Relaxed structures from a DFT study of interstitial F at the Σ5 (310)[001] symmetric tilt grain boundary in CsCl-type IrAl

They can include metastable forms and reference structures, such as a clean host or a free molecule. Learned potentials proposed many of the starting structures, and made any amorphous part.

A slab (Al78FIr78), relaxed in r2SCAN with the first 24 atoms held:
157
Lattice="8.9808 0 0 0 9.4666 0 0 0 38.58" pbc="T T F"
Al 1.499 7.913 16.852
Al 4.492 7.913 16.852
Al 7.486 7.913 16.852
Al 1.499 1.309 17.515
Al 4.492 1.309 17.515
Al 7.486 1.309 17.515
Ir 0.002 5.98 17.542
Ir 2.995 5.98 17.542
Ir 5.989 5.98 17.542
Al 1.499 4.112 18.808
Al 4.492 4.112 18.808
Al 7.486 4.112 18.808
Ir 0.002 9.014 18.815
Ir 2.995 9.014 18.815
Ir 5.989 9.014 18.815
Al 1.499 1.297 20.113
Al 4.492 1.297 20.113
Al 7.486 1.297 20.113
Ir 0.002 5.979 20.097
Ir 2.995 5.979 20.097
Ir 5.989 5.979 20.097
Al 1.499 7.908 20.777
Al 4.492 7.908 20.777
Al 7.486 7.908 20.777
F 1.501 5.588 4.72
Al 1.501 5.11 6.315
Al 4.51 5.062 6.496
Al 7.473 5.061 6.496
Ir 0.009 3.26 7.347
Ir 2.995 3.261 7.348
Ir 5.992 3.236 7.361
Al 1.501 1.31 8.043
Al 4.481 1.305 8.04
Al 7.5 1.305 8.039
Ir 0.009 6.14 8.18
Ir 2.992 6.14 8.18
Ir 5.991 6.149 8.2
Al 1.5 4.276 9.086
Al 4.486 4.264 9.114
Al 7.496 4.264 9.114
Ir 0.005 8.991 9.113
Ir 2.991 8.991 9.113
Ir 5.989 8.996 9.112
Al 1.5 7.105 9.97
Al 4.486 7.11 9.971
Al 7.495 7.11 9.971
Ir 0.007 2.335 10.105
Ir 2.994 2.335 10.105
Ir 5.991 2.336 10.102
Al 1.5 0.412 10.931
Al 4.492 0.414 10.928
Al 7.488 0.414 10.928
Ir 0.006 5.182 11.034
Ir 2.994 5.182 11.034
Ir 5.99 5.187 11.028
Al 1.5 3.263 11.932
Al 4.494 3.263 11.93
Al 7.486 3.263 11.93
Ir 0.003 7.99 11.963
Ir 2.996 7.989 11.964
Ir 5.99 7.99 11.96
Ir 0.002 1.345 12.91
Ir 2.996 1.345 12.91
Ir 5.99 1.345 12.908
Al 1.499 6.108 12.905
Al 4.493 6.107 12.902
Al 7.487 6.108 12.902
Ir 0.002 4.19 13.838
Ir 2.997 4.19 13.837
Ir 5.99 4.191 13.835
Al 1.499 8.906 13.83
Al 4.493 8.905 13.828
Al 7.486 8.905 13.828
Al 1.499 2.298 14.801
Al 4.493 2.298 14.801
Al 7.486 2.298 14.801
Ir 0.002 7.036 14.795
Ir 2.996 7.036 14.795
Ir 5.989 7.035 14.793
Ir 0.002 0.338 15.744
Ir 2.996 0.338 15.744
Ir 5.989 0.337 15.744
Al 1.499 5.124 15.734
Al 4.493 5.124 15.734
Al 7.486 5.124 15.734
Ir 0.002 3.208 16.716
Ir 2.996 3.208 16.716
Ir 5.989 3.208 16.715
Ir 0.002 3.203 20.904
Ir 2.995 3.203 20.904
Ir 5.989 3.203 20.904
Ir 0.002 0.331 21.889
Ir 2.995 0.331 21.89
Ir 5.989 0.331 21.889
Al 1.498 5.121 21.896
Al 4.492 5.121 21.896
Al 7.486 5.121 21.896
Al 1.498 2.297 22.81
Al 4.492 2.297 22.81
Al 7.486 2.297 22.81
Ir 0.002 7.03 22.853
Ir 2.995 7.03 22.853
Ir 5.989 7.03 22.853
Ir 0.002 4.184 23.789
Ir 2.995 4.184 23.789
Ir 5.989 4.184 23.789
Al 1.498 8.891 23.808
Al 4.492 8.891 23.808
Al 7.486 8.891 23.808
Ir 0.002 1.347 24.708
Ir 2.995 1.347 24.708
Ir 5.989 1.347 24.708
Al 1.498 6.099 24.734
Al 4.492 6.099 24.734
Al 7.486 6.099 24.734
Al 1.498 3.262 25.683
Al 4.492 3.262 25.683
Al 7.486 3.262 25.683
Ir 0.001 7.983 25.703
Ir 2.995 7.983 25.703
Ir 5.989 7.983 25.703
Ir 0.002 5.152 26.605
Ir 2.995 5.152 26.605
Ir 5.989 5.152 26.605
Al 1.499 0.423 26.651
Al 4.492 0.423 26.651
Al 7.486 0.423 26.651
Ir 0.002 2.341 27.537
Ir 2.996 2.341 27.537
Ir 5.989 2.341 27.537
Al 1.499 7.04 27.66
Al 4.492 7.04 27.66
Al 7.486 7.04 27.66
Ir 0.002 8.968 28.494
Ir 2.996 8.968 28.494
Ir 5.989 8.968 28.494
Al 1.499 4.287 28.592
Al 4.492 4.287 28.592
Al 7.486 4.287 28.592
Al 1.499 1.417 29.47
Al 4.493 1.417 29.47
Al 7.486 1.417 29.47
Ir 0.001 6.164 29.474
Ir 2.994 6.164 29.474
Ir 5.988 6.164 29.474
Ir 0.002 3.307 30.367
Ir 2.996 3.307 30.367
Ir 5.989 3.307 30.367
Al 1.499 7.924 30.559
Al 4.493 7.924 30.559
Al 7.486 7.924 30.559
Ir 0.003 0.409 31.243
Ir 2.997 0.409 31.243
Ir 5.99 0.409 31.243
Al 1.499 2.238 32.082
Al 4.493 2.238 32.082
Al 7.487 2.238 32.082

A slab (Al78FIr78), relaxed in r2SCAN with the first 24 atoms held:
157
Lattice="8.9808 0 0 0 9.4666 0 0 0 38.58" pbc="T T F"
Al 1.499 7.913 16.852
Al 4.492 7.913 16.852
Al 7.486 7.913 16.852
Al 1.499 1.309 17.515
Al 4.492 1.309 17.515
Al 7.486 1.309 17.515
Ir 0.002 5.98 17.542
Ir 2.995 5.98 17.542
Ir 5.989 5.98 17.542
Al 1.499 4.112 18.808
Al 4.492 4.112 18.808
Al 7.486 4.112 18.808
Ir 0.002 9.014 18.815
Ir 2.995 9.014 18.815
Ir 5.989 9.014 18.815
Al 1.499 1.297 20.113
Al 4.492 1.297 20.113
Al 7.486 1.297 20.113
Ir 0.002 5.979 20.097
Ir 2.995 5.979 20.097
Ir 5.989 5.979 20.097
Al 1.499 7.908 20.777
Al 4.492 7.908 20.777
Al 7.486 7.908 20.777
Al 1.501 5.067 6.491
Al 4.494 5.067 6.491
Al 7.488 5.067 6.491
Ir 0.005 3.243 7.345
Ir 2.999 3.243 7.345
Ir 5.992 3.243 7.345
Al 1.5 1.298 8.037
Al 4.494 1.298 8.037
Al 7.487 1.298 8.037
Ir 0.003 6.149 8.191
Ir 2.997 6.149 8.191
Ir 5.99 6.149 8.191
Al 1.5 4.262 9.109
Al 4.494 4.262 9.109
Al 7.487 4.262 9.109
Ir 0.001 8.997 9.114
Ir 2.995 8.997 9.114
Ir 5.989 8.997 9.114
Al 1.499 7.115 9.977
Al 4.493 7.115 9.977
Al 7.487 7.115 9.977
Ir 0.003 2.338 10.098
Ir 2.997 2.338 10.098
Ir 5.99 2.338 10.098
Al 1.499 0.415 10.931
Al 4.493 0.415 10.931
Al 7.487 0.415 10.931
Ir 0.003 5.188 11.027
Ir 2.996 5.188 11.027
Ir 5.99 5.188 11.027
Al 1.5 3.265 11.929
Al 4.493 3.265 11.929
Al 7.487 3.265 11.929
Ir 0.002 7.991 11.964
Ir 2.996 7.991 11.965
Ir 5.99 7.991 11.965
Ir 0.002 1.348 12.907
Ir 2.996 1.348 12.907
Ir 5.989 1.348 12.907
Al 1.499 6.109 12.904
Al 4.493 6.109 12.904
Al 7.486 6.109 12.904
Ir 0.002 4.192 13.834
Ir 2.996 4.192 13.833
Ir 5.99 4.192 13.834
Al 1.499 8.907 13.83
Al 4.493 8.907 13.83
Al 7.486 8.907 13.83
Al 1.499 2.3 14.8
Al 4.493 2.3 14.801
Al 7.486 2.3 14.801
Ir 0.002 7.037 14.795
Ir 2.996 7.037 14.795
Ir 5.989 7.037 14.795
Ir 0.002 0.339 15.744
Ir 2.996 0.339 15.743
Ir 5.989 0.339 15.743
Al 1.499 5.125 15.733
Al 4.492 5.125 15.733
Al 7.486 5.125 15.733
Ir 0.003 3.208 16.715
Ir 2.996 3.208 16.715
Ir 5.99 3.208 16.715
Ir 0.002 3.204 20.904
Ir 2.996 3.203 20.904
Ir 5.988 3.203 20.904
Ir 0.002 0.331 21.887
Ir 2.996 0.331 21.889
Ir 5.989 0.331 21.889
Al 1.498 5.121 21.897
Al 4.492 5.122 21.896
Al 7.486 5.121 21.897
Al 1.499 2.297 22.81
Al 4.493 2.296 22.81
Al 7.486 2.297 22.81
Ir 0.002 7.029 22.851
Ir 2.996 7.03 22.854
Ir 5.989 7.03 22.854
Ir 0.002 4.183 23.79
Ir 2.997 4.184 23.79
Ir 5.989 4.184 23.79
Al 1.498 8.89 23.807
Al 4.493 8.891 23.808
Al 7.487 8.89 23.807
Ir 0.002 1.346 24.7
Ir 2.997 1.346 24.708
Ir 5.989 1.346 24.708
Al 1.499 6.097 24.737
Al 4.493 6.1 24.733
Al 7.486 6.098 24.737
Al 1.503 3.261 25.683
Al 4.493 3.261 25.686
Al 7.483 3.261 25.683
Ir 0.002 7.979 25.695
Ir 2.997 7.983 25.705
Ir 5.988 7.983 25.705
Al 1.502 0.422 26.647
Al 7.484 0.422 26.647
Ir 0.003 5.151 26.604
Ir 3.003 5.153 26.608
Ir 5.983 5.153 26.609
Al 4.493 0.422 26.655
Ir 0.003 2.332 27.514
Ir 3.002 2.341 27.541
Ir 5.985 2.341 27.541
Al 1.503 7.039 27.663
Al 4.493 7.044 27.664
Al 7.484 7.039 27.663
Ir 0.003 8.959 28.465
Ir 2.999 8.973 28.502
Ir 5.988 8.973 28.502
Al 1.533 4.292 28.573
Al 4.494 4.269 28.639
Al 7.454 4.292 28.573
Al 1.503 1.426 29.467
Al 4.494 1.427 29.501
Al 7.484 1.426 29.467
Ir 0.002 6.14 29.468
Ir 3.005 6.171 29.483
Ir 5.979 6.171 29.483
Ir 0.003 3.324 30.297
Ir 2.963 3.301 30.41
Ir 6.025 3.3 30.41
Al 1.51 7.904 30.555
Al 7.477 7.904 30.556
Al 4.494 7.976 30.565
Ir 0.005 0.365 31.179
Ir 2.954 0.441 31.269
Ir 6.036 0.441 31.27
Al 4.493 2.234 32.089
Al 1.379 2.261 32.158
Al 7.611 2.261 32.158
F 0.005 2.643 33.416
